Relaxed crystal structures

HgSO4 (Cmcm), relaxed in HSE06:
{"group": "Cmcm", "cell": {"a": 5.473, "b": 8.359, "c": 7.537}, "sites": [["Hg", "4a", 0, 0, 0], ["S", "4c", 0, 0.3491, 0.25], ["O", "8f", 0, 0.2535, 0.0868], ["O", "8g", 0.221, 0.4522, 0.25]]}

AlMoO4 (C2/m), relaxed in HSE06:
{"group": "C2/m", "cell": {"a": 9.064, "b": 5.688, "c": 4.537, "beta": 92.36}, "sites": [["Mo", "4g", 0, 0.2731, 0], ["Al", "4i", 0.2383, 0, 0.512], ["O", "8j", 0.1498, 0.2543, 0.3009], ["O", "4i", 0.3864, 0, 0.2196], ["O", "4i", 0.0966, 0, 0.8019]]}

TaSiO4 (C2/m), relaxed in HSE06:
{"group": "C2/m", "cell": {"a": 9.086, "b": 5.594, "c": 4.544, "beta": 90.76}, "sites": [["Ta", "4g", 0, 0.2658, 0], ["Si", "4i", 0.2451, 0, 0.5059], ["O", "8j", 0.1581, 0.2519, 0.3167], ["O", "4i", 0.38, 0, 0.235], ["O", "4i", 0.1099, 0, 0.7761]]}

InWO4 (C2/m), relaxed in HSE06:
{"group": "C2/m", "cell": {"a": 9.707, "b": 6.045, "c": 4.86, "beta": 92.43}, "sites": [["W", "4g", 0, 0.2761, 0], ["In", "4i", 0.23, 0, 0.5145], ["O", "8j", 0.1402, 0.2604, 0.2798], ["O", "4i", 0.3942, 0, 0.204], ["O", "4i", 0.084, 0, 0.8227]]}

CaHg(O2)2 (P21/c), relaxed in HSE06:
{"group": "P2_1/c", "cell": {"a": 5.437, "b": 5.433, "c": 5.483, "beta": 89.54}, "sites": [["Hg", "2a", 0, 0, 0], ["Ca", "2d", 0.5, 0, 0.5], ["O", "4e", 0.4247, 0.4235, 0.4214], ["O", "4e", 0.08, 0.5759, 0.9257]]}

AlSbO4 (P-421m), relaxed in HSE06:
{"group": "P-42_1m", "cell": {"a": 4.511, "c": 18}, "sites": [["Al", "2c", 0, 0.5, 0.0431], ["Al", "2c", 0, 0.5, 0.2028], ["Al", "2c", 0, 0.5, 0.3664], ["Sb", "2c", 0, 0.5, 0.5426], ["Sb", "2c", 0, 0.5, 0.7138], ["Sb", "2c", 0, 0.5, 0.884], ["O", "4e", 0.2982, 0.7982, 0.0376], ["O", "4e", 0.298, 0.798, 0.207], ["O", "4e", 0.2993, 0.7993, 0.3759], ["O", "4e", 0.3094, 0.8094, 0.5436], ["O", "4e", 0.3073, 0.8073, 0.708], ["O", "4e", 0.3079, 0.8079, 0.874]]}

AlSbO4 (Cmm2), relaxed in HSE06:
{"group": "Cmm2", "cell": {"a": 6.389, "b": 6.361, "c": 21.029}, "sites": [["Al", "2b", 0, 0.5, 0.037], ["Sb", "2a", 0, 0, 0.0998], ["Al", "2b", 0, 0.5, 0.1739], ["Sb", "2a", 0, 0, 0.2459], ["Al", "2b", 0, 0.5, 0.3144], ["Sb", "2a", 0, 0, 0.3927], ["Sb", "2b", 0, 0.5, 0.4656], ["Al", "2a", 0, 0, 0.5437], ["Sb", "2b", 0, 0.5, 0.6116], ["Al", "2a", 0, 0, 0.6848], ["Sb", "2b", 0, 0.5, 0.7562], ["Al", "2a", 0, 0, 0.8261], ["Sb", "2b", 0, 0.5, 0.9013], ["Al", "2a", 0, 0, 0.9631], ["O", "4e", 0, 0.2022, 0.0332], ["O", "4d", 0.3074, 0, 0.109], ["O", "4e", 0, 0.2026, 0.1785], ["O", "4d", 0.3065, 0, 0.2516], ["O", "4e", 0, 0.2012, 0.3235], ["O", "4d", 0.3089, 0, 0.3925], ["O", "4e", 0, 0.1903, 0.4673], ["O", "4d", 0.2995, 0, 0.536], ["O", "4e", 0, 0.1923, 0.6081], ["O", "4d", 0.2982, 0, 0.6801], ["O", "4e", 0, 0.192, 0.7508], ["O", "4d", 0.2982, 0, 0.8242], ["O", "4e", 0, 0.1917, 0.893], ["O", "4d", 0.2985, 0, 0.9688]]}

AlSbO4 (Cmm2), relaxed in r2SCAN:
{"group": "Cmm2", "cell": {"a": 6.426, "b": 6.338, "c": 24.097}, "sites": [["Al", "2b", 0, 0.5, 0.0323], ["Sb", "2a", 0, 0, 0.0892], ["Al", "2b", 0, 0.5, 0.1517], ["Sb", "2a", 0, 0, 0.2195], ["Sb", "2b", 0, 0.5, 0.2839], ["Al", "2a", 0, 0, 0.3516], ["Sb", "2b", 0, 0.5, 0.4111], ["Al", "2a", 0, 0, 0.4751], ["Sb", "2b", 0, 0.5, 0.5369], ["Al", "2a", 0, 0, 0.5998], ["Sb", "2b", 0, 0.5, 0.6624], ["Al", "2a", 0, 0, 0.7246], ["Sb", "2b", 0, 0.5, 0.7881], ["Al", "2a", 0, 0, 0.8484], ["Sb", "2b", 0, 0.5, 0.9145], ["Al", "2a", 0, 0, 0.9685], ["O", "4e", 0, 0.2035, 0.0316], ["O", "4d", 0.3066, 0, 0.0977], ["O", "4e", 0, 0.2031, 0.1601], ["O", "4d", 0.3083, 0, 0.221], ["O", "4e", 0, 0.1894, 0.2868], ["O", "4d", 0.2992, 0, 0.3466], ["O", "4e", 0, 0.1905, 0.4099], ["O", "4d", 0.2981, 0, 0.4722], ["O", "4e", 0, 0.1905, 0.5347], ["O", "4d", 0.2979, 0, 0.5977], ["O", "4e", 0, 0.1904, 0.6598], ["O", "4d", 0.2979, 0, 0.7231], ["O", "4e", 0, 0.1903, 0.7847], ["O", "4d", 0.2983, 0, 0.8487], ["O", "4e", 0, 0.1905, 0.9088], ["O", "4d", 0.2987, 0, 0.975]]}

AlSbO4 (P-421m), relaxed in r2SCAN:
{"group": "P-42_1m", "cell": {"a": 4.521, "c": 24.02}, "sites": [["Al", "2c", 0, 0.5, 0.0324], ["Al", "2c", 0, 0.5, 0.1525], ["Al", "2c", 0, 0.5, 0.2757], ["Sb", "2c", 0, 0.5, 0.4091], ["Al", "2c", 0, 0.5, 0.5286], ["Sb", "2c", 0, 0.5, 0.657], ["Sb", "2c", 0, 0.5, 0.7852], ["Sb", "2c", 0, 0.5, 0.913], ["O", "4e", 0.2978, 0.7978, 0.028], ["O", "4e", 0.2972, 0.7972, 0.1554], ["O", "4e", 0.2983, 0.7983, 0.2821], ["O", "4e", 0.3102, 0.8102, 0.4083], ["O", "4e", 0.3003, 0.8003, 0.5297], ["O", "4e", 0.31, 0.81, 0.6569], ["O", "4e", 0.3079, 0.8079, 0.7806], ["O", "4e", 0.3085, 0.8085, 0.9054]]}

AlSbO4 (Cmm2), relaxed in r2SCAN:
{"group": "Cmm2", "cell": {"a": 6.408, "b": 6.389, "c": 32.971}, "sites": [["Al", "2b", 0, 0.5, 0.0235], ["Sb", "2a", 0, 0, 0.0637], ["Al", "2b", 0, 0.5, 0.1111], ["Sb", "2a", 0, 0, 0.1569], ["Al", "2b", 0, 0.5, 0.2008], ["Sb", "2a", 0, 0, 0.2506], ["Sb", "2b", 0, 0.5, 0.2975], ["Al", "2a", 0, 0, 0.3463], ["Sb", "2b", 0, 0.5, 0.3915], ["Al", "2a", 0, 0, 0.4334], ["Al", "2b", 0, 0.5, 0.4773], ["Sb", "2a", 0, 0, 0.5215], ["Sb", "2b", 0, 0.5, 0.5703], ["Al", "2a", 0, 0, 0.6182], ["Sb", "2b", 0, 0.5, 0.6639], ["Al", "2a", 0, 0, 0.7056], ["Al", "2b", 0, 0.5, 0.7497], ["Sb", "2a", 0, 0, 0.7937], ["Sb", "2b", 0, 0.5, 0.8427], ["Al", "2a", 0, 0, 0.8901], ["Sb", "2b", 0, 0.5, 0.9365], ["Al", "2a", 0, 0, 0.9767], ["O", "4e", 0, 0.2023, 0.0209], ["O", "4d", 0.3082, 0, 0.0694], ["O", "4e", 0, 0.2031, 0.1138], ["O", "4d", 0.3074, 0, 0.1604], ["O", "4e", 0, 0.2018, 0.2063], ["O", "4d", 0.3094, 0, 0.2503], ["O", "4e", 0, 0.19, 0.2983], ["O", "4d", 0.2991, 0, 0.3423], ["O", "4e", 0, 0.1912, 0.3877], ["O", "4d", 0.2989, 0, 0.435], ["O", "4e", 0, 0.2001, 0.4773], ["O", "4d", 0.3101, 0, 0.523], ["O", "4e", 0, 0.1896, 0.5701], ["O", "4d", 0.2988, 0, 0.6148], ["O", "4e", 0, 0.1912, 0.6598], ["O", "4d", 0.2988, 0, 0.7074], ["O", "4e", 0, 0.2001, 0.7496], ["O", "4d", 0.3101, 0, 0.7953], ["O", "4e", 0, 0.1895, 0.8423], ["O", "4d", 0.2989, 0, 0.8871], ["O", "4e", 0, 0.1912, 0.9318], ["O", "4d", 0.2984, 0, 0.9799]]}

AlSbO4 (Cmm2), relaxed in HSE06:
{"group": "Cmm2", "cell": {"a": 6.402, "b": 6.381, "c": 32.867}, "sites": [["Al", "2b", 0, 0.5, 0.0235], ["Sb", "2a", 0, 0, 0.0637], ["Al", "2b", 0, 0.5, 0.111], ["Sb", "2a", 0, 0, 0.157], ["Al", "2b", 0, 0.5, 0.2008], ["Sb", "2a", 0, 0, 0.2506], ["Sb", "2b", 0, 0.5, 0.2975], ["Al", "2a", 0, 0, 0.3463], ["Sb", "2b", 0, 0.5, 0.3914], ["Al", "2a", 0, 0, 0.4334], ["Al", "2b", 0, 0.5, 0.4774], ["Sb", "2a", 0, 0, 0.5216], ["Sb", "2b", 0, 0.5, 0.5703], ["Al", "2a", 0, 0, 0.6182], ["Sb", "2b", 0, 0.5, 0.6639], ["Al", "2a", 0, 0, 0.7056], ["Al", "2b", 0, 0.5, 0.7498], ["Sb", "2a", 0, 0, 0.7938], ["Sb", "2b", 0, 0.5, 0.8427], ["Al", "2a", 0, 0, 0.8901], ["Sb", "2b", 0, 0.5, 0.9365], ["Al", "2a", 0, 0, 0.9767], ["O", "4e", 0, 0.2018, 0.021], ["O", "4d", 0.3076, 0, 0.0694], ["O", "4e", 0, 0.2023, 0.1138], ["O", "4d", 0.3067, 0, 0.1605], ["O", "4e", 0, 0.201, 0.2063], ["O", "4d", 0.3091, 0, 0.2505], ["O", "4e", 0, 0.1902, 0.2981], ["O", "4d", 0.3, 0, 0.3423], ["O", "4e", 0, 0.1917, 0.3876], ["O", "4d", 0.2994, 0, 0.4349], ["O", "4e", 0, 0.1996, 0.4775], ["O", "4d", 0.3099, 0, 0.5231], ["O", "4e", 0, 0.1898, 0.5699], ["O", "4d", 0.2997, 0, 0.6147], ["O", "4e", 0, 0.1917, 0.6598], ["O", "4d", 0.2993, 0, 0.7073], ["O", "4e", 0, 0.1996, 0.7497], ["O", "4d", 0.3099, 0, 0.7955], ["O", "4e", 0, 0.1897, 0.8422], ["O", "4d", 0.2998, 0, 0.8871], ["O", "4e", 0, 0.1917, 0.9318], ["O", "4d", 0.2989, 0, 0.9797]]}

AlSbO4 (P2/c), relaxed in HSE06:
{"group": "P2/c", "cell": {"a": 4.458, "b": 5.442, "c": 4.916, "beta": 89.87}, "sites": [["Al", "2e", 0, 0.1467, 0.25], ["Sb", "2f", 0.5, 0.6721, 0.25], ["O", "4g", 0.2235, 0.1077, 0.5739], ["O", "4g", 0.2651, 0.3838, 0.0867]]}
